Relaxed structures from a DFT study of H2S adsorbed on Ge(100)-(2×1), with one SH and one H on each dimer, and every SH on the same side of the row

They can include metastable forms and reference structures, such as a clean host or a free molecule. Learned potentials proposed many of the starting structures, and made any amorphous part.

A slab (Ge56H26S5), relaxed in r2SCAN+rVV10 with the first 32 atoms held:
87
Lattice="11.3135 0 0 0 11.3135 0 0 0 29" pbc="T T F"
H 3.677 0.849 5.008
H 9.332 0.846 5.002
H 4.809 1.98 5.006
H 10.468 1.982 5.001
H 0.847 3.673 5.001
H 6.505 3.678 5.008
H 1.982 4.81 5.002
H 7.637 4.81 5.006
H 3.675 6.502 5
H 9.333 6.506 5.008
H 4.812 7.638 5.001
H 10.465 7.64 5.005
H 0.85 9.334 5.009
H 6.503 9.33 5.001
H 1.98 10.467 5.006
H 7.641 10.466 5
Ge 2.828 0 5.938
Ge 8.485 0 5.938
Ge 0 2.828 5.938
Ge 5.657 2.828 5.938
Ge 2.828 5.657 5.938
Ge 8.485 5.657 5.938
Ge 0 8.485 5.938
Ge 5.657 8.485 5.938
Ge 1.414 1.414 7.353
Ge 7.071 1.414 7.353
Ge 4.243 4.243 7.353
Ge 9.899 4.243 7.353
Ge 1.414 7.071 7.353
Ge 7.071 7.071 7.353
Ge 4.243 9.899 7.353
Ge 9.899 9.899 7.353
Ge 11.295 0.022 8.763
Ge 2.807 2.847 8.762
Ge 8.509 2.806 8.755
Ge 0.022 5.632 8.756
Ge 5.634 5.683 8.761
Ge 2.848 8.467 8.758
Ge 8.46 8.508 8.759
Ge 5.675 11.293 8.758
Ge 4.239 1.408 10.093
Ge 7.074 4.243 10.078
Ge 9.9 7.069 10.078
Ge 1.422 9.903 10.095
Ge 9.902 1.417 10.253
Ge 1.412 4.24 10.253
Ge 4.237 7.077 10.253
Ge 7.064 9.901 10.253
Ge 5.666 2.826 11.44
Ge 8.497 5.646 11.444
Ge 0.005 8.476 11.439
Ge 2.845 11.3 11.479
Ge 8.476 0.01 11.702
Ge 0 2.83 11.721
Ge 2.817 5.665 11.707
Ge 5.64 8.498 11.718
Ge 1.498 1.336 13.012
Ge 6.983 1.49 13.003
Ge 4.316 4.164 12.977
Ge 9.827 4.327 13.022
Ge 7.148 6.996 12.971
Ge 1.326 7.153 13.01
Ge 9.973 9.822 12.969
Ge 4.169 9.979 13.067
Ge 6.21 5.109 14.223
Ge 9.005 7.964 14.234
Ge 5.152 0.535 14.312
Ge 3.363 2.315 14.27
Ge 7.971 3.335 14.265
Ge 10.786 6.189 14.286
Ge 2.29 8.994 14.299
Ge 0.51 10.782 14.257
H 5.605 0.206 15.734
H 8.304 2.993 15.724
H 11.146 5.838 15.736
H 2.617 8.548 15.73
H 4.969 6.614 16.148
S 8.374 8.743 16.244
S 11.136 0.241 16.253
S 2.641 3.047 16.268
S 5.791 5.577 16.399
H 3.699 3.869 16.454
H 7.807 7.584 16.641
H 10.479 10.427 16.595
H 2.054 10.842 17.439
H 3.512 0.772 17.581
S 3.385 10.747 17.636

A slab (Ge56H26S5), relaxed in r2SCAN+rVV10 with the first 32 atoms held:
87
Lattice="11.3135 0 0 0 11.3135 0 0 0 29" pbc="T T F"
H 3.677 0.849 5.008
H 9.332 0.846 5.002
H 4.809 1.98 5.006
H 10.468 1.982 5.001
H 0.847 3.673 5.001
H 6.505 3.678 5.008
H 1.982 4.81 5.002
H 7.637 4.81 5.006
H 3.675 6.502 5
H 9.333 6.506 5.008
H 4.812 7.638 5.001
H 10.465 7.64 5.005
H 0.85 9.334 5.009
H 6.503 9.33 5.001
H 1.98 10.467 5.006
H 7.641 10.466 5
Ge 2.828 0 5.938
Ge 8.485 0 5.938
Ge 0 2.828 5.938
Ge 5.657 2.828 5.938
Ge 2.828 5.657 5.938
Ge 8.485 5.657 5.938
Ge 0 8.485 5.938
Ge 5.657 8.485 5.938
Ge 1.414 1.414 7.353
Ge 7.071 1.414 7.353
Ge 4.243 4.243 7.353
Ge 9.899 4.243 7.353
Ge 1.414 7.071 7.353
Ge 7.071 7.071 7.353
Ge 4.243 9.899 7.353
Ge 9.899 9.899 7.353
Ge 11.293 0.021 8.762
Ge 2.807 2.849 8.761
Ge 8.508 2.807 8.757
Ge 0.022 5.634 8.757
Ge 5.635 5.68 8.761
Ge 2.848 8.466 8.758
Ge 8.462 8.507 8.759
Ge 5.676 11.293 8.758
Ge 4.242 1.413 10.09
Ge 7.073 4.242 10.085
Ge 9.9 7.071 10.083
Ge 1.419 9.902 10.091
Ge 9.899 1.416 10.253
Ge 1.413 4.241 10.252
Ge 4.239 7.074 10.251
Ge 7.066 9.899 10.251
Ge 5.664 2.825 11.45
Ge 0.006 8.478 11.447
Ge 8.495 5.649 11.45
Ge 2.84 11.305 11.463
Ge 8.477 0.005 11.705
Ge 11.312 2.831 11.714
Ge 2.822 5.663 11.708
Ge 5.646 8.493 11.712
Ge 1.495 1.338 13
Ge 6.989 1.488 13.012
Ge 4.317 4.168 12.989
Ge 9.827 4.323 13.018
Ge 7.146 6.997 12.986
Ge 1.333 7.149 13.012
Ge 9.977 9.828 12.981
Ge 4.165 9.975 13.037
Ge 6.211 5.109 14.242
Ge 9.02 7.957 14.235
Ge 5.131 0.535 14.283
Ge 3.353 2.314 14.264
Ge 7.974 3.336 14.269
Ge 10.793 6.18 14.282
Ge 2.293 9.003 14.28
Ge 0.526 10.785 14.255
H 5.516 0.2 15.732
H 8.316 2.992 15.726
H 11.145 5.831 15.735
H 2.639 8.628 15.727
H 5.011 6.602 16.228
S 11.294 0.198 16.301
S 2.68 2.93 16.307
S 8.465 8.695 16.288
S 5.823 5.542 16.424
H 3.727 3.765 16.494
H 7.93 7.52 16.683
H 10.703 10.359 16.673
H 5.918 9.37 17.051
H 4.205 10.139 17.561
S 4.872 9.002 17.816

A slab (Ge56H26S5), relaxed in r2SCAN+rVV10 with the first 32 atoms held:
87
Lattice="11.3135 0 0 0 11.3135 0 0 0 29" pbc="T T F"
H 3.677 0.849 5.008
H 9.332 0.846 5.002
H 4.809 1.98 5.006
H 10.468 1.982 5.001
H 0.847 3.673 5.001
H 6.505 3.678 5.008
H 1.982 4.81 5.002
H 7.637 4.81 5.006
H 3.675 6.502 5
H 9.333 6.506 5.008
H 4.812 7.638 5.001
H 10.465 7.64 5.005
H 0.85 9.334 5.009
H 6.503 9.33 5.001
H 1.98 10.467 5.006
H 7.641 10.466 5
Ge 2.828 0 5.938
Ge 8.485 0 5.938
Ge 0 2.828 5.938
Ge 5.657 2.828 5.938
Ge 2.828 5.657 5.938
Ge 8.485 5.657 5.938
Ge 0 8.485 5.938
Ge 5.657 8.485 5.938
Ge 1.414 1.414 7.353
Ge 7.071 1.414 7.353
Ge 4.243 4.243 7.353
Ge 9.899 4.243 7.353
Ge 1.414 7.071 7.353
Ge 7.071 7.071 7.353
Ge 4.243 9.899 7.353
Ge 9.899 9.899 7.353
Ge 11.292 0.022 8.761
Ge 8.508 2.806 8.757
Ge 2.805 2.85 8.761
Ge 0.022 5.634 8.756
Ge 5.636 5.679 8.761
Ge 2.848 8.465 8.757
Ge 8.463 8.507 8.762
Ge 5.676 11.294 8.756
Ge 4.24 1.411 10.088
Ge 7.073 4.24 10.085
Ge 9.904 7.069 10.085
Ge 1.416 9.9 10.089
Ge 9.898 1.415 10.255
Ge 1.411 4.245 10.254
Ge 4.241 7.075 10.251
Ge 7.066 9.903 10.251
Ge 5.662 2.82 11.448
Ge 8.5 5.644 11.448
Ge 0.006 8.479 11.451
Ge 2.837 11.303 11.458
Ge 8.476 0.006 11.711
Ge 11.31 2.831 11.716
Ge 2.822 5.667 11.708
Ge 5.647 8.497 11.71
Ge 1.49 1.332 12.994
Ge 6.985 1.492 13.017
Ge 4.316 4.166 12.981
Ge 9.821 4.315 13.028
Ge 7.158 7.003 12.971
Ge 1.345 7.16 13.017
Ge 9.972 9.823 12.988
Ge 4.16 9.976 13.033
Ge 6.18 5.148 14.229
Ge 9.036 7.936 14.25
Ge 5.129 0.529 14.287
Ge 3.351 2.305 14.252
Ge 7.947 3.354 14.278
Ge 10.813 6.171 14.274
Ge 2.295 9.016 14.297
Ge 0.513 10.792 14.264
H 5.494 0.176 15.736
H 8.291 2.965 15.725
H 11.174 5.838 15.729
H 2.655 8.644 15.742
S 11.205 0.208 16.286
S 2.602 2.882 16.285
S 5.448 5.827 16.251
S 8.488 8.563 16.348
H 6.377 6.801 16.379
H 10.383 10.474 16.514
H 3.73 3.519 16.653
H 8.877 7.395 16.918
H 9.575 4.285 17.31
H 7.743 4.872 17.586
S 8.944 5.133 18.139
